Relaxed crystal structures

LaAcC4 (C2/m), relaxed in r2SCAN:
{"group": "C2/m", "cell": {"a": 7.829, "b": 4.031, "c": 7.778, "beta": 117.94}, "sites": [["La", "2a", 0, 0, 0], ["Ac", "2d", 0, 0.5, 0.5], ["C", "4i", 0.2036, 0, 0.8067], ["C", "4i", 0.3004, 0, 0.711]]}

LaMoCrB6 (Imm2), relaxed in r2SCAN:
{"group": "Imm2", "cell": {"a": 3.17, "b": 6.844, "c": 8.493}, "sites": [["La", "2a", 0, 0, 0], ["Cr", "2b", 0, 0.5, 0.8446], ["Mo", "2b", 0, 0.5, 0.1577], ["B", "4d", 0, 0.1407, 0.4965], ["B", "4d", 0, 0.2276, 0.302], ["B", "4d", 0, 0.2431, 0.6947]]}

LaB2C6 (Cmmm), relaxed in r2SCAN:
{"group": "Cmmm", "cell": {"a": 5.17, "b": 9.022, "c": 4.696}, "sites": [["La", "2c", 0.5, 0, 0.5], ["B", "4i", 0, 0.3308, 0], ["C", "4i", 0, 0.1608, 0], ["C", "8p", 0.2417, 0.0808, 0]]}

LaB2C6 (P6/mmm), relaxed in r2SCAN:
{"group": "P6/mmm", "cell": {"a": 5.2, "c": 4.654}, "sites": [["La", "1b", 0, 0, 0.5], ["B", "2c", "1/3", "2/3", 0], ["C", "6l", 0.162, 0.324, 0]]}

LaC2 (Cmcm), relaxed in r2SCAN:
{"group": "Cmcm", "cell": {"a": 4.064, "b": 8.82, "c": 4.871}, "sites": [["La", "4c", 0, 0.1449, 0.25], ["C", "8f", 0, 0.4364, 0.098]]}

LaB2C6 (Amm2), relaxed in r2SCAN:
{"group": "Amm2", "cell": {"a": 4.467, "b": 6.109, "c": 7.929}, "sites": [["La", "2b", 0.5, 0, 0.204], ["B", "4d", 0, 0.2703, 0.1544], ["C", "4d", 0, 0.1186, -0.0128], ["C", "4d", 0, 0.2817, 0.8429], ["C", "2a", 0, 0, 0.5923], ["C", "2a", 0, 0, 0.4145]]}

LaVMnB6 (Imm2), relaxed in r2SCAN:
{"group": "Imm2", "cell": {"a": 3.153, "b": 6.727, "c": 8.373}, "sites": [["La", "2a", 0, 0, 0], ["Mn", "2b", 0, 0.5, 0.8468], ["V", "2b", 0, 0.5, 0.158], ["B", "4d", 0, 0.1349, 0.4994], ["B", "4d", 0, 0.2315, 0.3024], ["B", "4d", 0, 0.2338, 0.6985]]}

LaVTcB6 (Imm2), relaxed in r2SCAN:
{"group": "Imm2", "cell": {"a": 3.153, "b": 6.832, "c": 8.507}, "sites": [["La", "2a", 0, 0, 0], ["V", "2b", 0, 0.5, 0.8434], ["Tc", "2b", 0, 0.5, 0.155], ["B", "4d", 0, 0.1424, 0.4995], ["B", "4d", 0, 0.2293, 0.3013], ["B", "4d", 0, 0.2418, 0.6944]]}
